Relaxed crystal structures

BaTe3 (P-421m), relaxed in HSEsol:
{"group": "P-42_1m", "cell": {"a": 7.87, "c": 4.377}, "sites": [["Ba", "2a", 0, 0, 0], ["Te", "2c", 0, 0.5, 0.1247], ["Te", "4e", 0.201, 0.701, 0.498]]}

Li2BaTe2 (P-3m1), relaxed in HSEsol:
{"group": "P-3m1", "cell": {"a": 4.72, "c": 7.867}, "sites": [["Ba", "1a", 0, 0, 0], ["Li", "2d", "1/3", "2/3", 0.62], ["Te", "2d", "1/3", "2/3", 0.2668]]}

Li2BaMg2Te4 (C2/m), relaxed in HSEsol:
{"group": "I2/m", "cell": {"a": 11.187, "b": 4.437, "c": 11.369, "beta": 88.1}, "sites": [["Ba", "2a", 0, 0, 0], ["Mg", "4i", 0.1921, 0, 0.3594], ["Li", "4i", 0.6642, 0, 0.181], ["Te", "4i", 0.4194, 0, 0.2359], ["Te", "4i", 0.7324, 0, 0.4172]]}

BaCaMgTe3 (Cmcm), relaxed in HSEsol:
{"group": "Cmcm", "cell": {"a": 4.574, "b": 15.085, "c": 11.654}, "sites": [["Ba", "4c", 0, 0.755, 0.25], ["Ca", "4a", 0, 0, 0], ["Mg", "4c", 0, 0.4724, 0.25], ["Te", "8f", 0, 0.3615, 0.0638], ["Te", "4c", 0, 0.0798, 0.25]]}

Li3BaAlTe4 (I222), relaxed in HSEsol:
{"group": "I222", "cell": {"a": 7.109, "b": 7.688, "c": 9.214}, "sites": [["Ba", "2a", 0, 0, 0], ["Al", "2c", 0, 0, 0.5], ["Li", "2d", 0, 0.5, 0], ["Li", "4j", 0, 0.5, 0.3029], ["Te", "8k", 0.2803, 0.31, 0.1604]]}

Li2BaMg2Te4 (P2/m), relaxed in HSEsol:
{"group": "P2/m", "cell": {"a": 7.963, "b": 4.604, "c": 8.222, "beta": 93.28}, "sites": [["Ba", "1a", 0, 0, 0], ["Mg", "2m", 0.345, 0, 0.6394], ["Li", "2n", 0.8393, 0.5, 0.6072], ["Te", "2m", 0.3133, 0, 0.2999], ["Te", "2n", 0.8273, 0.5, 0.2574]]}

Li4BaMgTe4 (P2/m), relaxed in HSEsol:
{"group": "P2/m", "cell": {"a": 7.929, "b": 4.534, "c": 7.499, "beta": 89.13}, "sites": [["Ba", "1a", 0, 0, 0], ["Mg", "1e", 0.5, 0.5, 0], ["Li", "2m", 0.3344, 0, 0.6065], ["Li", "2n", 0.8282, 0.5, 0.6358], ["Te", "2m", 0.3598, 0, 0.2305], ["Te", "2n", 0.8179, 0.5, 0.2704]]}

Li4BaSrTe4 (P2/m), relaxed in HSEsol:
{"group": "P2/m", "cell": {"a": 8.086, "b": 4.665, "c": 7.734, "beta": 89.98}, "sites": [["Ba", "1a", 0, 0, 0], ["Sr", "1e", 0.5, 0.5, 0], ["Li", "2m", 0.3348, 0, 0.6184], ["Li", "2n", 0.8312, 0.5, 0.6248], ["Te", "2m", 0.34, 0, 0.2568], ["Te", "2n", 0.827, 0.5, 0.2664]]}

Li2BaTe2 (I4/mmm), relaxed in HSEsol:
{"group": "I4/mmm", "cell": {"a": 4.362, "c": 14.463}, "sites": [["Ba", "2a", 0, 0, 0], ["Li", "4d", 0, 0.5, 0.25], ["Te", "4e", 0, 0, 0.3663]]}

BaMgTe2 (P2/m), relaxed in HSEsol:
{"group": "P2/m", "cell": {"a": 8.412, "b": 4.651, "c": 7.83, "beta": 93.15}, "sites": [["Ba", "1a", 0, 0, 0], ["Ba", "1e", 0.5, 0.5, 0], ["Mg", "2m", 0.32, 0, 0.6101], ["Te", "2m", 0.3549, 0, 0.2636], ["Te", "2n", 0.8354, 0.5, 0.2676]]}

Li4BaCaTe4 (P2/m), relaxed in HSEsol:
{"group": "P2/m", "cell": {"a": 8.022, "b": 4.62, "c": 7.61, "beta": 89.9}, "sites": [["Ba", "1a", 0, 0, 0], ["Ca", "1e", 0.5, 0.5, 0], ["Li", "2m", 0.3351, 0, 0.6154], ["Li", "2n", 0.8289, 0.5, 0.629], ["Te", "2m", 0.347, 0, 0.2474], ["Te", "2n", 0.8218, 0.5, 0.2664]]}

Li4BaSrTe4 (P-3m1), relaxed in HSEsol:
{"group": "P-3m1", "cell": {"a": 4.662, "c": 15.464}, "sites": [["Ba", "1a", 0, 0, 0], ["Sr", "1b", 0, 0, 0.5], ["Li", "2d", "1/3", "2/3", 0.3173], ["Li", "2d", "1/3", "2/3", 0.8044], ["Te", "2d", "1/3", "2/3", 0.1373], ["Te", "2d", "1/3", "2/3", 0.6245]]}

Li4BaSrTe4 (P4/mmm), relaxed in HSEsol:
{"group": "P4/mmm", "cell": {"a": 4.3, "c": 14.431}, "sites": [["Ba", "1a", 0, 0, 0], ["Sr", "1d", 0.5, 0.5, 0.5], ["Li", "4i", 0, 0.5, 0.2523], ["Te", "2h", 0.5, 0.5, 0.1346], ["Te", "2g", 0, 0, 0.3713]]}
